Relaxed structures from a DFT study of a regular In-O bond near the interface of amorphous HfO2 on amorphous In3GaZn2O8

They can include metastable forms and reference structures, such as a clean host or a free molecule. Learned potentials proposed many of the starting structures, and made any amorphous part.

A reaction's end (FGa10HHf40In30O160Zn20), relaxed in r2SCAN:
262
Lattice="11 0 0 0 11 0 0 0 26.6804" pbc="T T T"
O 4.339 5.743 0.327
In 1.722 9.256 0.267
O 5.074 0.007 0.506
Ga 0.834 4.088 0.745
O 3.471 8.262 0.72
O 10.499 5.394 0.902
In 9.621 1.838 0.956
Zn 5.068 1.874 1.083
O 0.399 7.786 1.126
O 7 5.296 1.422
Zn 6.897 7.383 1.423
O 7.412 9.663 1.479
O 8.845 7.339 1.575
In 9.603 9.388 1.792
O 0.575 2.619 1.911
O 0.688 10.218 1.893
In 1.868 0.961 1.996
O 1.935 5.056 1.981
In 4.86 9.506 1.954
In 3.651 6.505 2.11
Zn 7.216 0.418 2.3
In 8.877 5.261 2.337
O 3.564 2.163 2.408
Ga 0.726 6.457 2.408
O 9.227 0.407 2.475
O 6.421 2.272 2.511
Zn 5.923 4.117 2.458
O 9.134 3.197 2.756
O 5.379 7.607 2.753
O 3.121 10.412 2.917
Zn 3.024 3.797 3.298
O 2.108 7.346 3.289
O 4.594 5.019 3.461
O 5.774 10.705 3.536
O 10.498 5.915 3.662
In 1.522 9.255 3.688
Zn 4.24 0.86 3.82
O 10.247 9.083 3.879
Zn 7.744 2.448 3.976
In 10.986 3.387 3.986
O 0.687 1.265 4.234
O 7.876 5.615 4.233
In 9.932 0.125 4.509
In 5.756 6.58 4.661
In 9.226 7.369 4.669
O 1.85 3.943 4.787
O 7.99 0.691 4.935
O 7.272 8.095 4.859
In 6.629 9.941 5.319
O 3.492 1.356 5.468
O 9.765 3.631 5.63
O 7.029 3.098 5.684
O 3.82 6.912 5.656
O 1.832 9.324 5.736
Ga 8.065 4.651 5.857
In 1.529 1.144 6.202
In 2.601 5.26 6.228
O 4.729 9.709 6.309
O 6.301 5.517 6.364
O 10.64 0.051 6.504
O 9.887 7.934 6.544
Ga 3.333 8.474 6.496
Ga 4.249 0.415 6.88
Zn 5.483 3.595 6.902
In 7.623 1.43 6.956
Zn 0.301 9.176 6.957
O 7.446 10.357 7.201
O 5.556 1.569 7.407
O 8.816 5.311 7.437
O 0.977 5.534 7.438
O 3.81 4.248 7.529
In 10.559 3.972 7.66
O 2.716 0.286 7.86
O 0.845 2.258 7.894
Ga 9.142 7.048 7.935
O 9.066 2.318 8.094
Zn 6.326 6.08 8.17
O 2.798 8.09 8.218
In 10.327 0.59 8.567
O 7.533 7.556 8.734
O 6.32 4.094 8.809
O 0.468 9.759 8.827
Zn 1.446 6.72 8.949
In 7.019 9.676 9.09
Zn 2.157 1.903 9.276
O 10.406 7.021 9.285
Zn 5.404 1.308 9.409
In 2.606 9.761 9.501
In 4.296 4.478 9.601
O 4.951 10.375 9.583
O 7.266 1.199 9.727
O 9.045 10.035 9.727
In 7.996 3.354 9.765
O 10.03 4.234 9.795
O 5.254 6.478 9.806
O 3.967 2.425 9.869
O 2.583 5.693 10.213
Ga 10.5 8.807 10.249
O 10.456 1.202 10.532
O 2.27 0.443 10.65
O 1.32 8.088 10.699
Ga 9.787 5.902 10.777
In 7.001 7.056 10.978
O 6.637 9.089 11.147
In 8.562 0.561 11.242
O 1.675 2.955 11.248
O 7.988 5.243 11.186
In 3.766 7.162 11.153
O 9.142 7.655 11.326
Ga 5.139 10.11 11.533
In 10.609 3.039 11.596
O 3.549 9.138 11.627
O 8.492 2.678 11.778
O 4.16 4.281 11.833
Zn 0.802 0.361 11.913
In 3.489 1.847 11.881
In 2.055 4.795 12.118
O 10.768 9.706 12.082
O 10.857 5.255 12.165
O 5.372 0.859 12.277
O 5.456 6.764 12.562
In 1.345 8.369 12.783
Zn 8.019 4.179 12.918
O 8.009 10.656 12.994
In 9.131 8.787 13.098
O 10.817 1.549 13.182
Ga 5 5.075 13.219
O 2.614 6.611 13.173
O 2.401 0.649 13.404
O 5.253 9.799 13.721
F 3.332 2.904 13.809
O 6.345 3.987 13.811
O 1.126 4 13.943
O 10.716 7.52 13.867
Zn 5.887 7.982 14.031
O 7.753 7.744 14.15
Hf 6.428 0.334 14.16
Zn 3.395 10.268 14.307
O 9.145 4.602 14.438
Hf 10.934 5.602 14.376
H 4.394 2.243 14.495
Hf 1.327 2.075 14.578
O 2.209 8.721 14.714
Zn 9.872 0.798 14.765
O 4.352 5.326 14.97
O 5.119 1.853 15.071
O 8.139 0.459 15.366
Hf 3.14 6.979 15.36
O 0.508 10.949 15.429
Zn 8.326 6.728 15.611
O 10.581 2.488 15.662
O 4.894 7.988 15.711
Hf 5.85 3.981 15.816
O 1.486 5.914 15.838
O 5.95 10.832 16.22
O 2.473 2.265 16.264
O 7.471 2.809 16.345
O 10.005 5.941 16.279
O 3.173 10.65 16.266
Hf 9.302 3.825 16.429
O 6.891 5.535 16.404
Hf 1.375 9.738 16.666
Hf 4.321 1.119 16.966
O 7.651 7.96 17.078
Hf 5.826 8.96 17.214
Hf 7.784 0.904 17.297
O 4.676 3.355 17.318
O 2.531 7.798 17.33
O 10.816 8.294 17.38
O 0.139 4.132 17.622
Hf 0.665 6.423 17.667
O 9.481 10.696 17.66
Hf 1.997 3.297 17.897
O 9.261 2.104 18.198
O 8.608 4.659 18.192
Hf 9.061 8.822 18.347
O 5.97 1.291 18.364
Hf 7.093 6.054 18.381
O 5.329 7.454 18.47
O 4.489 9.988 18.506
O 1.311 10.687 18.479
O 7.241 10.04 18.55
O 3.366 1.893 18.712
O 2.196 5.155 18.734
O 0.9 2.148 19.138
Hf 10.495 0.58 19.22
O 5.941 4.852 19.318
Hf 10.031 3.698 19.435
Hf 3.59 8.18 19.364
Hf 5.239 3.025 19.453
O 10.68 5.884 19.512
O 8.363 7.213 19.515
O 1.479 7.726 19.752
O 10.021 9.51 20.003
Hf 2.501 0.685 20.123
Hf 5.927 10.739 20.061
O 6.824 2.488 20.522
Hf 1.529 5.781 20.639
O 9.813 1.952 20.686
O 8.687 4.531 20.714
O 3.624 6.614 20.651
O 2.719 9.716 20.739
O 4.522 1.061 20.752
O 5.093 9.082 20.911
O 0.634 0.199 21.015
O 4.27 3.713 21.136
O 0.456 4.008 21.054
Hf 9.305 6.357 21.159
Hf 0.703 9.084 21.203
O 7.35 10.701 21.415
O 2.287 1.946 21.735
O 0.107 6.992 21.896
Hf 7.499 3.511 22.02
Hf 0.294 2.155 22.089
O 8.04 7.624 22.105
Hf 4.394 5.514 22.209
O 6.406 5.222 22.383
O 2.262 5.647 22.532
Hf 3.914 9.146 22.595
Hf 4.149 2.171 22.656
Hf 8.212 9.539 22.677
O 1.969 8.576 22.829
O 10.227 9.408 22.803
O 4.183 0.047 23.119
O 8.849 5.357 23.08
O 6.194 2.378 23.259
O 8.923 2.61 23.271
O 4.81 7.378 23.272
O 4.04 4.073 23.622
O 0.601 0.682 23.73
O 0.447 3.261 23.819
Hf 7.254 6.6 23.809
Hf 1.353 6.877 23.828
O 7.266 8.662 24.27
O 8.622 10.926 24.259
Hf 9.737 4.209 24.546
O 3.221 1.857 24.566
Hf 7.532 1.706 24.677
Hf 10.512 10.255 24.701
O 6.135 0.199 24.915
O 10.931 5.916 24.901
O 3.754 9.206 24.858
O 5.758 5.798 25.003
O 2.805 6.309 25.048
O 0.586 8.508 25.243
Hf 4.127 0.13 25.261
Hf 1.178 1.899 25.274
O 8.046 3.518 25.476
O 8.404 6.278 25.487
Hf 3.862 4.314 25.596
Hf 4.486 7.385 25.596
Hf 7.274 9.903 26.085
O 10.845 0.573 26.208
O 10.598 3.125 26.197
O 9.284 9.156 26.219
O 2.168 3.518 26.283
Zn 6.758 4.681 26.302
O 5.296 3.147 26.352
Hf 10.028 7.118 26.355
O 2.385 0.315 26.505
O 7.929 0.972 26.636
O 6.041 8.293 26.563

A reaction's end (FGa10HHf40In30O160Zn20), relaxed in r2SCAN:
262
Lattice="11 0 0 0 11 0 0 0 26.6804" pbc="T T T"
O 4.344 5.737 0.329
In 1.72 9.248 0.264
O 5.061 0.011 0.511
Ga 0.834 4.083 0.741
O 3.469 8.257 0.723
O 10.502 5.392 0.911
In 9.621 1.835 0.951
Zn 5.058 1.877 1.079
O 0.398 7.784 1.129
O 7 5.297 1.423
Zn 6.899 7.384 1.418
O 7.412 9.655 1.475
O 8.846 7.34 1.584
In 9.605 9.39 1.792
O 0.575 2.614 1.911
O 0.691 10.214 1.898
In 1.871 0.955 1.982
O 1.935 5.053 1.98
In 4.859 9.505 1.95
In 3.649 6.505 2.107
Zn 7.213 0.424 2.262
In 8.877 5.262 2.338
O 3.56 2.163 2.408
Ga 0.725 6.453 2.407
O 9.226 0.408 2.477
O 6.416 2.277 2.505
Zn 5.916 4.121 2.452
O 9.133 3.198 2.759
O 5.38 7.608 2.754
O 3.122 10.41 2.923
Zn 3.019 3.798 3.293
O 2.107 7.339 3.296
O 4.59 5.02 3.465
O 5.779 10.713 3.526
O 10.499 5.918 3.666
In 1.527 9.251 3.696
Zn 4.24 0.861 3.815
O 10.253 9.091 3.885
Zn 7.738 2.438 3.964
In 10.982 3.387 3.979
O 0.682 1.277 4.249
O 7.878 5.626 4.232
In 9.935 0.13 4.516
In 5.761 6.586 4.653
In 9.229 7.378 4.664
O 1.843 3.947 4.785
O 7.997 0.702 4.942
O 7.274 8.102 4.87
In 6.63 9.954 5.307
O 3.496 1.362 5.465
O 9.78 3.663 5.637
O 7.041 3.106 5.673
O 3.827 6.917 5.664
O 1.841 9.314 5.748
Ga 8.078 4.66 5.851
In 1.533 1.175 6.211
In 2.586 5.282 6.202
O 4.734 9.72 6.316
O 6.3 5.521 6.356
O 10.652 0.061 6.518
O 9.902 7.94 6.539
Ga 3.345 8.476 6.511
Ga 4.255 0.429 6.88
Zn 5.487 3.607 6.851
In 7.618 1.446 6.964
Zn 0.308 9.187 6.964
O 7.444 10.373 7.189
O 5.549 1.594 7.419
O 8.81 5.332 7.44
O 3.79 4.212 7.471
O 1.009 5.539 7.481
In 10.563 3.992 7.664
O 2.724 0.321 7.868
O 0.848 2.28 7.906
Ga 9.149 7.069 7.933
O 9.07 2.339 8.086
Zn 6.354 6.113 8.151
O 2.829 8.083 8.242
In 10.329 0.599 8.577
O 7.541 7.591 8.724
O 6.32 4.117 8.781
O 0.484 9.758 8.842
Zn 1.466 6.705 9.001
In 7.016 9.719 9.078
Zn 2.155 1.974 9.3
O 10.408 7.039 9.287
Zn 5.382 1.347 9.429
In 4.301 4.511 9.495
In 2.629 9.79 9.48
O 4.939 10.409 9.584
O 7.256 1.222 9.697
In 8.001 3.385 9.743
O 9.05 10.062 9.716
O 10.029 4.259 9.792
O 5.251 6.521 9.773
O 3.967 2.478 9.966
Ga 10.497 8.815 10.243
O 2.64 5.616 10.282
O 10.413 1.235 10.535
O 2.188 0.452 10.627
O 1.363 8.02 10.691
Ga 9.789 5.928 10.783
In 7.005 7.106 10.956
In 3.745 7.218 11.092
O 6.665 9.148 11.133
In 8.512 0.59 11.243
O 1.669 2.974 11.243
O 7.981 5.285 11.156
O 9.142 7.684 11.327
In 10.59 3.071 11.595
O 3.538 9.191 11.593
Ga 5.159 10.134 11.554
O 8.457 2.721 11.764
O 4.529 4.399 11.791
Zn 0.723 0.369 11.907
In 3.4 1.671 11.913
H 5.072 3.614 11.961
O 10.804 9.675 12.046
O 5.382 0.916 12.226
In 2.078 4.743 12.201
O 10.86 5.273 12.165
O 5.457 6.943 12.542
In 1.376 8.341 12.768
Zn 8.017 4.239 12.899
O 8.033 10.707 13.021
O 2.72 6.558 13.126
In 9.139 8.829 13.1
O 10.793 1.574 13.172
Ga 5.036 5.353 13.342
O 2.344 0.625 13.446
F 3.23 3.033 13.549
O 5.214 9.888 13.679
O 6.336 4.144 13.781
O 10.731 7.553 13.852
O 1.056 4.034 13.983
Zn 5.933 8.139 14.04
O 7.766 7.746 14.129
Hf 6.386 0.432 14.227
O 9.12 4.628 14.439
Hf 10.894 5.644 14.394
Zn 3.386 10.279 14.352
Hf 1.302 2.113 14.576
O 2.225 8.701 14.691
Zn 9.846 0.801 14.758
O 4.319 5.348 15.038
O 5.23 1.905 15.127
O 8.114 0.479 15.388
Hf 3.143 7.015 15.434
O 0.461 10.922 15.43
Zn 8.249 6.686 15.6
O 10.555 2.48 15.657
O 4.909 8.018 15.692
Hf 5.802 3.88 15.772
O 1.456 5.957 15.827
O 2.466 2.321 16.221
O 5.912 10.757 16.197
O 9.975 5.955 16.29
O 3.141 10.676 16.285
O 7.488 2.821 16.372
Hf 9.287 3.837 16.432
O 6.88 5.468 16.403
Hf 1.35 9.748 16.676
Hf 4.341 1.177 16.86
O 7.643 7.941 17.076
Hf 5.827 8.943 17.239
Hf 7.785 0.913 17.316
O 4.628 3.411 17.342
O 2.544 7.804 17.339
O 10.816 8.287 17.393
O 0.145 4.133 17.611
Hf 0.643 6.406 17.674
O 9.471 10.681 17.671
Hf 2.018 3.299 17.894
O 9.261 2.088 18.213
O 8.62 4.642 18.21
O 5.944 1.284 18.317
Hf 9.05 8.801 18.348
Hf 7.072 6.013 18.363
O 5.309 7.394 18.456
O 4.495 9.921 18.542
O 1.292 10.676 18.483
O 7.232 10.032 18.554
O 3.359 1.87 18.676
O 2.19 5.163 18.727
O 0.895 2.142 19.125
Hf 10.486 0.567 19.227
Hf 5.224 2.998 19.443
Hf 10.046 3.684 19.434
O 5.969 4.812 19.361
Hf 3.595 8.152 19.369
O 10.676 5.871 19.518
O 8.348 7.186 19.504
O 1.48 7.714 19.755
O 10.012 9.486 20.009
Hf 2.499 0.67 20.098
Hf 5.914 10.721 20.06
O 6.816 2.427 20.504
Hf 1.528 5.772 20.646
O 4.511 1.049 20.735
O 9.815 1.941 20.694
O 8.706 4.502 20.733
O 3.623 6.588 20.663
O 2.719 9.704 20.741
O 5.101 9.061 20.933
O 0.633 0.185 21.01
O 0.474 3.991 21.05
O 4.272 3.692 21.14
Hf 9.295 6.345 21.152
Hf 0.702 9.072 21.201
O 7.344 10.685 21.413
O 2.289 1.927 21.722
O 0.101 6.978 21.896
Hf 7.483 3.474 21.99
Hf 0.303 2.141 22.082
O 8.028 7.614 22.098
Hf 4.398 5.495 22.213
O 6.411 5.198 22.385
O 2.26 5.632 22.541
Hf 3.909 9.134 22.595
Hf 4.141 2.154 22.652
Hf 8.208 9.526 22.673
O 1.964 8.561 22.83
O 10.223 9.398 22.805
O 4.185 0.036 23.118
O 8.858 5.368 23.088
O 6.184 2.358 23.255
O 8.899 2.606 23.269
O 4.803 7.364 23.28
O 4.036 4.056 23.625
O 0.601 0.67 23.729
O 0.435 3.247 23.815
Hf 7.257 6.586 23.805
Hf 1.349 6.864 23.827
O 7.27 8.648 24.271
O 8.615 10.918 24.262
Hf 9.727 4.201 24.539
O 3.211 1.841 24.562
Hf 7.522 1.702 24.677
Hf 10.508 10.247 24.697
O 6.131 0.186 24.92
O 10.93 5.904 24.909
O 3.747 9.198 24.861
O 5.757 5.788 25.002
O 2.802 6.3 25.056
O 0.582 8.498 25.244
Hf 4.123 0.121 25.26
Hf 1.172 1.893 25.27
O 8.047 3.506 25.488
O 8.399 6.269 25.498
Hf 3.861 4.31 25.596
Hf 4.485 7.377 25.59
Hf 7.279 9.891 26.078
O 10.839 0.569 26.206
O 10.599 3.125 26.198
O 9.287 9.149 26.221
O 5.297 3.142 26.346
O 2.17 3.507 26.285
Zn 6.763 4.68 26.302
Hf 10.027 7.11 26.356
O 2.38 0.307 26.506
O 7.923 0.964 26.644
O 6.035 8.291 26.562

A reaction's end (FGa10HHf40In30O160Zn20), relaxed in HSE06:
262
Lattice="11 0 0 0 11 0 0 0 26.6804" pbc="T T T"
O 4.332 5.787 0.325
In 1.716 9.251 0.268
O 5.055 0.03 0.523
O 3.474 8.292 0.714
Ga 0.828 4.084 0.755
O 10.501 5.398 0.91
In 9.635 1.831 0.959
Zn 5.069 1.888 1.109
O 0.405 7.788 1.116
O 7.028 5.31 1.424
Zn 6.897 7.395 1.424
O 7.425 9.682 1.472
O 8.851 7.359 1.561
In 9.602 9.402 1.791
In 1.893 0.951 1.942
O 0.597 2.598 1.91
O 0.689 10.221 1.889
O 1.934 5.072 1.968
In 4.848 9.524 1.956
In 3.654 6.531 2.107
Zn 7.214 0.417 2.324
In 8.893 5.274 2.349
O 3.558 2.159 2.429
Zn 5.938 4.136 2.446
Ga 0.728 6.466 2.404
O 9.232 0.417 2.479
O 6.444 2.29 2.517
O 9.17 3.213 2.764
O 5.372 7.631 2.754
O 3.105 10.415 2.91
Zn 3.023 3.823 3.276
O 2.111 7.372 3.259
O 4.602 5.043 3.437
O 5.757 10.706 3.547
O 10.484 5.978 3.651
In 1.512 9.263 3.678
Zn 4.203 0.85 3.843
O 10.236 9.101 3.875
Zn 7.767 2.458 3.98
In 0.002 3.35 4.004
O 7.883 5.625 4.236
O 0.657 1.27 4.285
In 9.922 0.123 4.518
In 5.745 6.584 4.663
In 9.212 7.39 4.663
O 1.847 3.99 4.759
O 7.987 0.683 4.932
O 7.257 8.101 4.855
In 6.611 9.937 5.32
O 3.46 1.316 5.502
O 9.778 3.65 5.626
O 7.047 3.099 5.691
O 3.803 6.901 5.661
O 1.817 9.32 5.721
Ga 8.071 4.656 5.854
In 1.514 1.076 6.231
In 2.596 5.244 6.239
O 4.716 9.698 6.306
O 6.304 5.521 6.351
O 10.619 0.021 6.516
O 9.881 7.9 6.54
Ga 3.315 8.469 6.489
Ga 4.245 0.394 6.907
In 7.615 1.425 6.947
Zn 5.496 3.597 6.916
Zn 0.285 9.156 6.957
O 7.417 10.362 7.196
O 5.553 1.565 7.396
O 8.81 5.287 7.444
O 3.826 4.272 7.537
O 0.981 5.49 7.451
In 10.556 3.944 7.654
O 2.714 0.25 7.884
O 0.84 2.226 7.892
Ga 9.146 7.016 7.935
O 9.067 2.29 8.076
Zn 6.325 6.063 8.167
O 2.76 8.094 8.203
In 10.313 0.576 8.574
O 7.538 7.542 8.722
O 6.322 4.089 8.822
O 0.438 9.745 8.832
Zn 1.443 6.698 8.952
In 7.03 9.646 9.076
Zn 2.161 1.876 9.278
O 10.4 7.003 9.29
Zn 5.42 1.319 9.407
In 2.565 9.725 9.518
In 4.296 4.471 9.608
O 5.012 10.383 9.554
O 7.279 1.257 9.748
O 9.026 10.04 9.733
In 8.007 3.353 9.758
O 10.024 4.214 9.786
O 5.255 6.462 9.81
O 3.967 2.423 9.884
O 2.589 5.697 10.223
Ga 10.481 8.797 10.256
O 10.447 1.185 10.535
O 2.262 0.417 10.652
O 1.292 8.095 10.711
Ga 9.786 5.885 10.776
In 6.998 7.038 10.961
O 6.641 9.059 11.133
In 8.55 0.574 11.239
O 1.678 2.941 11.25
O 7.995 5.244 11.181
In 3.788 7.128 11.18
O 9.14 7.645 11.32
O 3.577 9.112 11.544
Ga 5.153 10.096 11.488
In 10.619 3.022 11.581
O 8.516 2.686 11.775
O 4.156 4.317 11.832
Zn 0.788 0.345 11.924
In 3.472 1.805 11.872
In 2.059 4.78 12.11
O 10.756 9.689 12.101
O 10.863 5.23 12.153
O 5.356 0.831 12.26
O 5.476 6.755 12.569
In 1.31 8.326 12.785
Zn 8.018 4.166 12.919
O 8 10.656 12.975
In 9.114 8.778 13.079
O 10.825 1.557 13.187
Ga 4.997 5.074 13.23
O 2.618 6.608 13.157
O 2.393 0.641 13.4
O 5.239 9.795 13.721
F 3.357 2.878 13.787
O 6.343 3.989 13.814
O 1.151 3.997 13.932
O 10.693 7.486 13.851
Zn 5.89 7.985 14.03
Hf 6.424 0.317 14.148
O 7.759 7.802 14.195
Zn 3.385 10.26 14.311
O 9.145 4.596 14.441
Hf 10.934 5.576 14.367
H 4.411 2.233 14.482
Hf 1.334 2.072 14.573
O 2.195 8.713 14.694
Zn 9.88 0.811 14.783
O 4.356 5.329 14.977
O 5.13 1.844 15.061
O 8.133 0.471 15.355
Hf 3.132 6.981 15.36
O 0.514 10.956 15.445
Zn 8.332 6.738 15.62
O 10.598 2.507 15.66
O 4.885 7.985 15.712
Hf 5.859 3.982 15.816
O 1.482 5.905 15.827
O 5.954 10.832 16.225
O 2.481 2.273 16.263
O 10.013 5.933 16.27
O 3.174 10.652 16.27
O 7.475 2.809 16.352
Hf 9.303 3.825 16.437
O 6.902 5.529 16.409
Hf 1.381 9.739 16.675
Hf 4.325 1.13 16.962
O 7.646 7.949 17.103
Hf 5.82 8.955 17.215
Hf 7.777 0.903 17.289
O 4.696 3.33 17.309
O 2.505 7.796 17.307
O 10.805 8.292 17.39
O 0.134 4.135 17.63
Hf 0.66 6.42 17.652
O 9.464 10.699 17.672
Hf 1.986 3.295 17.893
O 9.266 2.107 18.192
O 8.617 4.668 18.194
O 5.968 1.283 18.373
Hf 7.097 6.054 18.384
Hf 9.055 8.824 18.36
O 5.327 7.454 18.472
O 4.49 9.975 18.509
O 7.229 10.035 18.548
O 1.304 10.693 18.482
O 3.366 1.904 18.71
O 2.188 5.152 18.724
O 0.902 2.149 19.14
Hf 10.493 0.586 19.22
O 5.939 4.843 19.295
Hf 10.03 3.702 19.439
Hf 3.61 8.179 19.397
Hf 5.243 3.02 19.459
O 10.689 5.894 19.514
O 8.365 7.214 19.526
O 1.504 7.734 19.768
O 10.027 9.519 20.004
Hf 2.494 0.698 20.123
Hf 5.912 10.73 20.053
O 6.821 2.494 20.533
Hf 1.534 5.789 20.634
O 4.516 1.059 20.749
O 9.819 1.959 20.683
O 8.684 4.535 20.713
O 3.628 6.592 20.653
O 2.714 9.733 20.751
O 5.067 9.067 20.905
O 0.633 0.211 21.011
O 0.453 4.015 21.05
O 4.291 3.713 21.154
Hf 9.314 6.355 21.159
Hf 0.707 9.093 21.203
O 7.328 10.669 21.411
O 2.29 1.954 21.737
O 0.115 6.999 21.895
Hf 7.495 3.523 22.026
Hf 0.297 2.166 22.085
O 8.058 7.62 22.116
Hf 4.389 5.515 22.23
O 6.405 5.235 22.393
O 2.26 5.651 22.532
Hf 3.907 9.159 22.606
Hf 4.154 2.174 22.662
Hf 8.217 9.536 22.678
O 1.969 8.582 22.83
O 10.232 9.414 22.804
O 4.198 0.057 23.128
O 8.848 5.351 23.073
O 6.198 2.383 23.267
O 8.915 2.621 23.274
O 4.801 7.391 23.271
O 4.041 4.072 23.639
O 0.596 0.695 23.725
O 0.431 3.266 23.822
Hf 7.265 6.601 23.81
Hf 1.353 6.883 23.823
O 7.281 8.659 24.271
O 8.626 10.922 24.252
O 3.216 1.851 24.571
Hf 9.726 4.226 24.558
Hf 7.545 1.708 24.672
Hf 10.52 10.263 24.697
O 3.759 9.22 24.849
O 6.142 0.208 24.936
O 10.937 5.927 24.904
O 5.761 5.822 25.008
O 2.815 6.322 25.039
O 0.594 8.521 25.243
Hf 4.132 0.137 25.269
Hf 1.172 1.916 25.262
O 8.033 3.522 25.468
O 8.425 6.257 25.475
Hf 3.847 4.35 25.607
Hf 4.492 7.408 25.596
Hf 7.296 9.911 26.084
O 10.853 0.585 26.197
O 10.59 3.131 26.208
O 9.3 9.163 26.217
O 2.156 3.532 26.278
Zn 6.756 4.689 26.305
O 5.263 3.202 26.411
Hf 10.029 7.123 26.364
O 2.382 0.306 26.505
O 7.957 0.979 26.622
O 6.047 8.316 26.56
